Relaxed structures: Ni3Zr on amorphous SiO2

The learned potential PET-MAD made the oxide and the electrode by melting and quenching. DFT then relaxed the atoms toward forces of 0.1 eV/Å.

A periodic stack of oxide and electrode (Ni65O68Si34Zr22), relaxed in r2SCAN:
189
Lattice="10.5 0 0 0 10.5 0 0 0 24.7987" pbc="T T T"
Si 6.972 5.197 0.144
O 9.335 3.006 0.242
Si 4.207 6.271 0.321
O 5.812 9.966 0.366
O 8.35 10.137 0.544
O 3.384 4.881 0.585
Si 4.531 0.458 0.667
O 5.725 5.986 0.735
Si 0.704 7.439 0.748
O 9.576 7.495 0.792
O 1.078 5.867 0.854
O 1.293 3.159 1.029
O 3.267 10.035 1.073
Si 1.974 4.619 1.344
O 8.141 5.208 1.268
O 3.719 7.448 1.284
Si 10.301 2.628 1.486
O 10.152 1.025 1.863
O 4.682 1.541 1.871
Si 8.792 6.555 1.859
O 1.429 8.341 1.914
Si 8.676 0.27 2.013
Si 3.021 8.719 1.96
O 7.736 1.532 2.383
O 7.58 7.352 2.559
O 9.859 3.54 2.742
O 9.964 6.307 2.937
O 2.121 4.613 2.964
O 6.104 3.404 3.191
O 8.393 9.697 3.24
Si 4.913 2.239 3.328
O 3.728 9.028 3.42
Si 7.213 2.28 3.725
Si 7.731 8.307 3.848
O 3.897 6.546 3.878
O 3.516 2.66 4.031
O 5.946 1.339 4.295
Si 2.309 3.718 4.314
Si 9.864 3.538 4.363
Si 4.528 7.989 4.407
O 6.156 8.28 4.446
Si 10.075 6.512 4.53
O 8.475 2.692 4.682
O 0.887 2.996 4.718
O 1.143 6.901 4.87
O 8.886 7.633 4.858
Si 2.71 6.415 5.043
O 9.722 5.006 5.065
O 2.683 4.842 5.447
O 3.568 7.678 5.848
Ni 4.634 0.174 6.972
Ni 6.448 8.78 7.208
Ni 7.964 5.417 7.685
Ni 4.375 2.387 8.041
Zr 4.125 8.254 8.011
Ni 8.707 3.278 8.147
Zr 6.677 0.637 8.241
Ni 10.227 5.285 8.411
Ni 6.195 6.645 8.451
Zr 8.771 7.863 8.481
Ni 9.388 1.12 8.611
Ni 6.508 3.551 8.753
Ni 0.949 7.393 8.816
Ni 0.153 9.682 8.834
Zr 1.884 1.329 8.854
Ni 4.626 4.875 9.036
Ni 2.447 4.032 9.063
Ni 4.284 0.085 9.277
Ni 0.032 3.178 9.554
Ni 6.46 8.78 9.604
Ni 2.318 9.173 9.59
Ni 3.07 6.672 9.736
Zr 8.253 5.13 10.194
Ni 8.481 9.998 10.212
Zr 4.552 2.403 10.427
Zr 8.04 2.156 10.508
Zr 0.872 5.57 10.658
Ni 10.482 1.044 10.839
Ni 6.22 0.254 10.872
Zr 5.481 6.699 10.902
Ni 8.321 7.527 10.945
Ni 4.256 8.935 11.016
Ni 1.84 2.871 11.111
Ni 2.628 0.512 11.169
Zr 0.242 8.94 11.221
Ni 3.538 4.684 11.271
Ni 6.146 4.258 11.397
Ni 10.044 3.322 11.979
Ni 3.091 6.831 12.152
Ni 6.695 8.781 12.158
Ni 6.162 2.065 12.486
Ni 9.564 5.666 12.689
Ni 2.443 9.075 12.671
Ni 7.229 6.247 12.803
Ni 3.583 2.665 12.893
Zr 4.555 0.151 13.011
Zr 8.275 0.207 12.964
Ni 0.927 7.233 12.969
Zr 1.164 1.283 13.194
Ni 8.897 8.063 13.158
Zr 1.8 4.577 13.4
Ni 4.837 7.949 13.36
Zr 7.867 3.569 13.465
Zr 5.045 5.222 13.84
Ni 0.167 9.522 13.927
Ni 6.411 9.69 14.501
Ni 5.277 2.163 14.638
Ni 10.181 3.947 14.575
Ni 2.856 6.705 14.553
Ni 7.087 7.566 14.78
Ni 9.512 1.441 14.875
Ni 3.038 1.385 15.007
Ni 7.958 5.445 15.133
Zr 10.34 6.978 15.127
Ni 3.386 3.648 15.199
Zr 2.536 9.232 15.229
Ni 8.742 9.492 15.383
Ni 4.803 7.769 15.682
Ni 4.787 0.025 15.968
Ni 8.385 3.261 15.996
Ni 6.096 3.946 15.989
Ni 0.44 0.036 16.14
Ni 1.565 5.17 16.071
Zr 7.204 1.074 16.272
Zr 1.059 2.604 16.255
Ni 4.08 5.493 16.299
Ni 9.716 5.09 16.749
Ni 8.561 7.309 16.789
Ni 4.529 2.248 16.856
Ni 2.62 7.218 16.903
Ni 6.656 8.929 16.861
Ni 2.732 0.508 17.145
Zr 6.286 6.28 17.085
Ni 0.348 7.003 17.58
Ni 4.125 8.981 17.607
Ni 1.514 9.09 17.68
Zr 9.39 9.34 17.899
O 7.993 0.755 18.225
Si 6.705 8.723 19.021
O 9.862 2.182 19.135
O 2.145 2.161 19.345
O 6.52 7.05 19.343
Si 8.325 1.713 19.46
O 4.808 2.613 19.536
O 7.397 3.026 19.618
O 1.848 5.852 19.898
O 8.298 8.93 19.993
Si 0.665 2.225 20.054
Si 3.445 2.309 20.348
O 6.078 9.631 20.326
Si 6.011 3.339 20.371
O 5.758 4.926 20.447
O 0.575 3.646 20.848
Si 6.62 6.256 20.762
O 8.138 0.875 20.863
O 0.638 0.916 20.979
Si 1.832 4.644 21.051
Si 2.069 6.961 21.104
O 3.578 7.491 21.093
Si 7.5 9.89 21.122
O 3.113 3.663 21.2
O 8.108 5.784 21.216
O 3.684 1.062 21.339
O 1.099 8.207 21.429
O 5.918 2.768 21.893
O 6 7.252 21.878
O 1.839 5.757 22.247
Si 4.543 7.775 22.358
Si 0.632 0.683 22.568
O 8.341 3.031 22.605
Si 8.818 5.971 22.674
O 9.474 7.422 22.663
O 4.371 9.352 22.72
Si 3.612 0.288 22.757
Si 0.218 8.401 22.79
O 7.363 9.64 22.759
O 10.151 9.929 22.86
O 2.044 0.133 23.087
O 9.92 4.848 23.148
O 0.286 2.134 23.19
Si 6.867 2.743 23.195
Si 9.668 3.271 23.482
O 4.128 6.837 23.608
O 7.601 6.019 23.717
O 6.941 1.357 23.945
O 4.197 1.141 24.019
O 1.108 8.047 24.099
Si 7.143 10.31 24.257
O 6.458 3.792 24.351

A periodic stack of oxide and electrode (Ni65O68Si34Zr22), relaxed in r2SCAN:
189
Lattice="10.5 0 0 0 10.5 0 0 0 26.6464" pbc="T T T"
O 2.658 6.311 0.057
O 7.409 6.616 0.179
O 5.879 4.37 0.355
Si 3.796 7.399 0.428
Si 5.593 2.848 0.827
O 7.583 9.159 0.943
O 7.047 2.168 1.042
O 9.707 2.852 0.952
Si 0.589 3.709 1.036
Si 6.344 5.765 1.047
O 5.016 6.677 1.216
O 1.923 2.833 1.329
O 3.23 8.561 1.387
Si 8.481 2.202 1.796
O 3.064 0.632 2.09
O 8.899 0.679 2.115
O 4.564 2.855 2.102
Si 3.064 2.228 2.296
O 0.384 4.742 2.264
Si 8.327 9.677 2.265
O 7.079 5.379 2.45
O 9.557 8.657 2.506
Si 2.974 9.595 2.575
O 8.206 3.043 3.16
O 1.514 9.302 3.175
O 7.316 9.675 3.526
Si 7.751 4.518 3.649
Si 0.235 8.435 3.58
Si 0.186 5.348 3.737
O 0.609 6.892 3.694
O 2.68 2.607 3.832
O 4.064 9.407 3.755
O 9.123 5.212 4.197
O 5.143 6.602 4.508
O 0.396 0.998 4.662
O 6.586 4.367 4.8
O 1.255 4.662 4.755
O 10.195 8.94 5.028
Si 2.459 3.64 5.053
Si 7.094 9.848 5.118
Si 5.272 5.167 5.291
Si 4.233 9.896 5.285
O 5.689 0.133 5.384
O 3.892 4.34 5.383
Si 9.976 10.439 5.568
O 8.385 0.15 5.731
O 2.965 0.305 5.679
O 6.899 8.33 5.723
Si 1.578 1.096 5.833
Si 5.52 7.494 5.854
O 4.33 8.536 6.199
O 1.896 2.642 6.255
O 5.598 6.043 6.731
O 0.521 0.262 6.833
Ni 0.986 10.464 8.689
Zr 5.863 5.456 8.948
Zr 1.24 2.799 9.013
Ni 9.524 8.635 8.988
Ni 7.57 1.677 9.081
Ni 3.427 4.15 9.074
Ni 5.471 0.444 9.188
Ni 3.361 1.534 9.303
Ni 5.375 2.837 9.321
Ni 7.321 7.498 9.694
Ni 9.524 3.024 9.834
Zr 9.438 5.855 9.838
Ni 7.467 3.899 9.9
Ni 1.869 5.762 9.948
Ni 7.447 9.815 9.854
Zr 9.669 0.513 10.325
Zr 1.133 8.31 10.412
Zr 4.791 8.693 10.389
Ni 1.909 0.331 10.734
Ni 4.165 5.891 10.668
Ni 9.082 8.315 11.237
Zr 6.431 1.303 11.338
Ni 0.609 4.382 11.275
Zr 3.327 3.19 11.356
Ni 3.992 0.568 11.523
Ni 5.823 3.876 11.566
Ni 0.715 2.186 11.793
Zr 6.862 6.197 11.895
Ni 6.718 8.824 11.984
Zr 8.701 3.4 12.34
Ni 9.65 6.115 12.269
Ni 0.388 10.24 12.433
Ni 4.478 7.425 12.507
Ni 2.598 9.049 12.543
Ni 8.436 10.474 12.515
Zr 2.06 6.117 12.587
Ni 0.396 8.014 12.956
Ni 4.453 5.055 13.177
Ni 4.738 2.3 13.346
Ni 8.556 7.852 13.446
Zr 4.957 9.911 13.545
Ni 2.24 3.626 13.645
Zr 2.225 1.012 13.771
Ni 9.959 1.503 13.841
Ni 0.051 4.43 13.755
Ni 7.057 1.597 13.917
Ni 6.492 3.91 13.954
Ni 6.259 7.383 14.064
Ni 8.175 5.601 14.207
Ni 7.322 9.572 14.37
Ni 9.817 9.612 14.455
Ni 8.631 3.231 14.925
Ni 1.531 8.813 14.982
Zr 3.663 7.283 15.059
Zr 10.377 6.728 15.217
Zr 4.17 3.743 15.506
Ni 5.19 1.085 15.604
Ni 1.96 5.308 15.55
Ni 5.932 5.689 15.562
Ni 7.917 7.662 15.808
Ni 3.459 10.012 15.76
Ni 0.712 0.454 15.947
Zr 8.399 0.699 15.936
Zr 0.58 3.1 15.895
Ni 5.664 8.948 15.871
Ni 6.686 2.801 16.31
Ni 2.902 1.612 16.565
Ni 10.033 8.866 16.733
Zr 8.135 4.916 16.796
Ni 3.623 5.918 17.23
Ni 0.382 5.202 17.448
Ni 1.58 7.365 17.37
Ni 3.836 8.273 17.369
Ni 2.594 3.783 17.543
Ni 9.152 2.535 17.644
Ni 7.677 9.265 17.593
Ni 5.255 10.231 17.688
Ni 5.517 4.56 17.765
Zr 6.076 7.234 17.753
Ni 8.863 7.066 17.905
Zr 1.944 9.822 17.929
Ni 0.998 1.825 18.042
Ni 9.637 0.26 18.116
Ni 7.223 1.009 18.136
Zr 4.845 2.123 18.172
Ni 7.208 3.296 18.716
Ni 7.259 5.585 19.134
O 10.03 6.185 19.245
Si 0.758 7.491 19.476
O 2.621 9.836 19.886
O 1.33 1.563 20.272
O 10.317 8.598 20.354
O 0.583 4.032 20.504
Si 10.49 5.503 20.674
O 1.195 6.567 20.874
Si 2.119 0.299 21.019
Si 0.518 2.608 21.212
O 9.513 2.131 21.364
O 9.223 5.452 21.662
O 6.975 1.754 21.794
Si 10.224 9.222 21.835
O 3.261 1.067 21.906
O 8.865 10.127 21.909
O 4.001 6.185 22.047
Si 8.487 1.158 22.122
O 1.047 10.146 22.066
O 6.834 6.489 22.199
O 3.736 3.621 22.549
O 1.281 2.646 22.655
Si 8.052 5.553 22.759
Si 5.354 6.721 22.817
Si 2.851 2.302 22.882
O 7.438 4.114 23.115
O 10.101 8.212 23.093
Si 7.054 2.565 23.244
O 5.149 8.264 23.235
Si 3.751 5.073 23.251
O 8.363 1.665 23.705
O 5.109 5.613 24.045
O 5.753 2.401 24.146
O 8.72 6.21 24.079
O 2.525 5.093 24.301
O 3.173 1.877 24.408
Si 9.816 7.361 24.423
Si 5.247 8.883 24.72
O 4.919 10.443 24.695
Si 4.66 1.501 24.912
O 0.702 6.758 24.959
O 6.75 8.634 25.208
Si 1.693 5.663 25.569
O 4.236 8.112 25.705
O 9.222 8.198 25.685
O 0.839 4.489 26.294
Si 7.753 8.133 26.347
O 4.77 1.926 26.451

A periodic stack of oxide and electrode (Ni65O68Si34Zr22), relaxed in r2SCAN:
189
Lattice="10.5 0 0 0 10.5 0 0 0 27.2799" pbc="T T T"
O 4.946 2.852 0.112
O 7.947 9.732 0.683
Si 9.394 8.997 0.817
O 2.755 1.761 1.018
Si 6.454 10.224 1.047
O 10.294 10.126 1.494
Si 5.479 2.668 1.619
O 6.257 1.246 1.703
O 9.614 7.655 1.749
O 6.019 9.086 2.09
O 6.078 4.09 2.228
O 0.679 1.811 2.347
O 1.694 7.412 2.529
Si 2.29 2.125 2.577
O 3.797 5.739 2.621
Si 10.229 0.613 2.745
O 4.133 2.946 2.653
Si 0.133 7.041 2.877
O 0.062 5.426 3.016
Si 4.7 4.481 3.09
O 8.764 1.196 3.225
O 1.883 3.55 3.372
Si 3.033 7.009 3.357
O 4.093 8.211 3.487
O 2.817 0.94 3.605
Si 5.627 8.711 3.583
Si 0.517 4.205 4.005
O 0.271 10.301 4.037
O 9.637 3.391 4.304
O 6.56 7.572 4.314
O 10.246 7.601 4.348
O 5.849 10.045 4.481
Si 8.687 2.104 4.592
O 4.929 4.702 4.649
O 2.554 6.705 4.875
O 7.133 2.465 4.998
Si 3.114 0.899 5.203
O 4.278 2.064 5.342
O 1.039 4.672 5.484
Si 0.208 0.234 5.596
O 9.438 1.253 5.786
O 1.635 0.97 5.93
Si 5.795 2.27 5.95
Si 6.874 7.443 5.924
Si 10.049 7.807 5.928
O 3.812 10.104 5.94
Si 1.921 5.868 6.117
Si 5.441 10.031 6.075
Si 4.963 4.978 6.248
O 8.478 7.422 6.24
O 10.412 9.334 6.378
O 6.104 6.114 6.476
O 6.138 8.7 6.66
O 6.039 0.883 6.772
O 3.405 5.289 6.754
O 0.663 6.858 6.759
O 5.561 3.593 6.878
Ni 2.756 5.227 8.709
Ni 6.665 5.514 8.839
Ni 2.151 1.758 9.148
Zr 0.435 6.503 9.268
Ni 3.844 9.764 9.325
Ni 5.106 7.643 9.375
Zr 9.493 2.322 9.513
Ni 2.727 7.572 9.489
Zr 4.944 1.825 9.738
Ni 1.044 3.865 9.747
Zr 1.261 9.952 9.731
Ni 8.622 10.296 9.707
Ni 7.181 3.534 9.932
Ni 6.207 9.685 9.866
Ni 9.146 4.866 9.975
Zr 7.735 7.394 10.067
Ni 7.213 1.28 10.734
Zr 4.844 5.409 10.656
Ni 9.827 8.655 10.681
Ni 3.109 3.271 10.783
Ni 2.23 5.628 10.981
Ni 3.065 0.784 11.183
Ni 0.974 1.917 11.17
Ni 1.266 7.733 11.629
Zr 3.711 8.625 11.592
Ni 7.52 5.214 11.707
Ni 5.342 0.196 11.762
Ni 5.867 3.332 11.826
Ni 9.682 6.51 11.767
Ni 7.506 9.426 11.836
Ni 5.96 7.383 11.894
Ni 8.308 2.938 11.993
Zr 9.481 0.602 12.194
Zr 0.101 4.236 12.251
Ni 1.346 10.11 12.328
Ni 4.222 2.1 12.796
Ni 3.385 4.362 12.853
Ni 9.927 8.601 13.052
Ni 5.637 5.331 13.199
Ni 2.141 6.246 13.269
Ni 3.624 10.367 13.49
Zr 7.91 6.998 13.569
Ni 5.927 9.101 13.576
Zr 1.912 1.938 13.689
Zr 6.466 1.291 13.811
Ni 7.265 3.896 13.902
Ni 8.204 9.92 14.2
Ni 8.926 2.076 14.272
Ni 10.462 6.398 14.317
Zr 1.603 8.518 14.433
Zr 4.487 7.098 14.464
Ni 1.401 4.31 14.559
Ni 10.491 0.196 14.658
Zr 4.393 3.945 15.186
Ni 4.3 1.427 15.291
Ni 4.425 9.52 15.452
Ni 2.25 0.202 15.611
Zr 9.215 4.282 15.616
Ni 6.566 5.562 15.579
Ni 9.695 8.638 15.559
Ni 2.587 6.03 15.701
Ni 0.365 2.353 15.792
Zr 6.913 8.573 15.971
Ni 6.858 2.774 16.076
Ni 8.664 6.627 16.073
Zr 8.78 0.723 16.646
Ni 6.007 0.42 16.671
Ni 2.481 2.459 16.749
Ni 0.5 6.958 16.689
Ni 2.832 8.264 16.725
Ni 1.106 4.655 16.923
Ni 4.677 6.39 17.025
Ni 0.774 0.718 17.413
Ni 4.794 2.429 17.428
Ni 3.46 4.39 17.646
Ni 5.023 8.613 17.629
Ni 0.771 9.04 17.709
Zr 3.474 0.14 17.782
Ni 6.987 6.903 17.799
Ni 9.102 8.145 17.82
Ni 8.658 3.198 17.864
Zr 6.307 4.505 17.922
Ni 9.46 5.446 17.952
Ni 6.961 1.726 18.368
Zr 2.368 6.617 18.394
Ni 7.106 9.534 18.37
Zr 0.538 2.932 18.49
Si 0.476 10.359 19.578
O 7.527 0.922 19.929
O 0.558 1.537 20.282
O 1.935 9.948 20.417
O 7.207 8.94 20.564
O 9.705 9.934 20.606
O 2.88 7.441 20.81
Si 8.145 10.326 20.865
O 5.439 6.921 21.116
O 4.522 9.402 21.054
Si 2.93 9.061 21.267
Si 5.87 8.493 21.356
O 1.163 3.623 21.509
O 3.392 5.034 21.615
Si 3.974 6.537 21.697
Si 0.691 2.082 21.793
Si 2.042 4.624 22.435
O 7.835 0.14 22.455
O 9.905 1.942 22.822
O 1.644 1.249 22.857
O 1.186 5.949 22.861
O 6.204 8.67 22.943
O 2.57 9.086 22.856
O 3.988 6.997 23.257
Si 7.06 9.866 23.631
O 2.429 3.861 23.801
Si 0.398 1.238 23.963
Si 3.21 8.189 24.056
O 10.107 7.526 24.318
Si 0.862 6.497 24.377
O 6.01 0.275 24.502
O 0.04 10.275 24.55
O 8.137 9.248 24.673
O 2.084 7.418 24.929
Si 9.678 8.947 25.013
O 0.646 2.361 25.122
O 4.074 9.09 25.068
Si 1.559 3.72 25.168
O 0.722 5.132 25.292
Si 4.844 10.422 25.579
O 3.754 1.117 25.835
O 2.615 3.512 26.363
O 9.886 8.693 26.595
Si 3.478 2.276 26.949
O 5.533 10.137 27.016
